Relaxed point defects in Zn2SiGeAs4 (I-4)

Each is one defect in a periodic cell, named by the atoms that it adds and removes. Nearby atoms may have rearranged, and its site needn't be the most stable one. Unless it was free, the lattice is the bulk crystal's, which may come from another functional.

One interstitial H atom (As24Ge6HSi6Zn12, charge +1), relaxed in r2SCAN+rVV10:
49
Lattice="2.8094 -8.4281 -5.5106 2.8094 8.4281 -5.5106 8.4281 -2.8094 5.5106" pbc="T T T"
Zn 5.608 -2.751 -8.271
As 6.955 -4.193 -6.854
As 9.865 -1.345 -6.865
As 6.996 1.395 -6.877
As 4.254 4.267 -6.86
As 4.245 -1.345 -6.847
Zn 2.823 -8.398 -5.507
Si 5.616 -5.603 -5.514
Zn 2.816 -2.799 -5.502
Zn 8.425 -2.783 -5.528
Si 5.613 0.049 -5.523
Zn 2.821 2.872 -5.49
As 7.008 -6.97 -4.185
As 4.244 -4.25 -4.165
As 6.915 -1.397 -4.194
As 12.61 -1.351 -4.163
As 4.236 1.393 -4.162
As 9.889 1.397 -4.194
As 6.995 4.284 -4.179
As 4.256 7.02 -4.164
As 9.846 -4.172 -4.109
Zn 8.646 -0.312 -3.012
Ge 5.633 -8.403 -2.763
Zn 2.799 -5.6 -2.757
Zn 2.789 0.022 -2.763
Ge 5.546 2.919 -2.802
Zn 8.415 -5.601 -2.748
Ge 5.593 -2.825 -2.74
Ge 11.258 -2.769 -2.723
Ge 11.234 2.821 -2.729
H 8.021 1.258 -2.205
As 9.805 -7.026 -1.355
As 4.163 -1.427 -1.374
As 1.437 1.464 -1.359
As 7.049 -4.168 -1.344
As 9.831 -1.433 -1.284
As 9.804 4.224 -1.349
As 6.912 1.65 -1.207
Si 8.45 -8.413 -0.017
Zn 5.6 -5.607 -0.007
Si 2.802 -2.777 -0.001
Si 8.42 -2.814 0.018
Zn 5.6 -0.079 0.018
Si 8.457 2.941 0.093
As 9.791 -4.183 1.354
As 7.077 -1.432 1.362
As 9.792 1.479 1.361
Zn 5.608 -2.782 2.758
Ge 8.428 0.032 2.765

One interstitial H atom (As24Ge6HSi6Zn12, charge -1), loosely relaxed in r2SCAN+rVV10:
49
Lattice="2.8094 -8.4281 -5.5106 2.8094 8.4281 -5.5106 8.4281 -2.8094 5.5106" pbc="T T T"
Zn 5.607 -2.867 -8.262
Ge 8.401 -0.04 -8.298
Zn 5.577 2.772 -8.297
As 4.22 -1.38 -6.898
As 9.844 -1.401 -6.888
As 6.963 1.335 -6.888
As 4.226 4.239 -6.892
As 7.007 -4.263 -6.846
Si 5.621 -5.622 -5.518
Zn 8.388 -2.791 -5.501
Si 5.585 -0.023 -5.518
Si 11.218 -0.028 -5.532
Zn 2.819 2.772 -5.517
Zn 8.396 2.778 -5.523
Si 5.607 5.602 -5.53
H 12.464 -4.425 -4.324
As 6.969 -7.034 -4.195
As 4.229 -4.271 -4.177
As 6.973 -1.355 -4.153
As 12.578 -1.419 -4.206
As 9.843 1.327 -4.19
As 4.252 1.355 -4.161
As 6.941 4.207 -4.188
As 4.219 6.941 -4.191
As 9.761 -4.227 -4.128
Zn 8.368 -5.653 -2.759
Ge 5.599 -2.821 -2.768
Ge 11.168 -2.812 -2.763
Zn 2.806 -0.03 -2.78
Zn 8.346 0.065 -2.688
Ge 5.651 2.756 -2.7
As 9.839 4.218 -1.494
As 9.78 -7.085 -1.371
As 7.023 -4.195 -1.351
As 4.19 -1.441 -1.351
As 9.772 -1.42 -1.352
As 1.455 1.428 -1.363
As 7.183 1.605 -1.24
Zn 5.694 0.066 -0.099
Zn 11.231 -5.636 -0.033
Si 8.412 -2.811 -0.015
Si 8.753 3.145 0.318
As 9.793 -4.197 1.307
As 7.022 -1.445 1.311
As 9.831 1.334 1.39
Ge 8.416 -5.645 2.694
Zn 5.572 -2.824 2.678
Ge 8.406 -0.049 2.749
Zn 8.434 -2.842 5.443
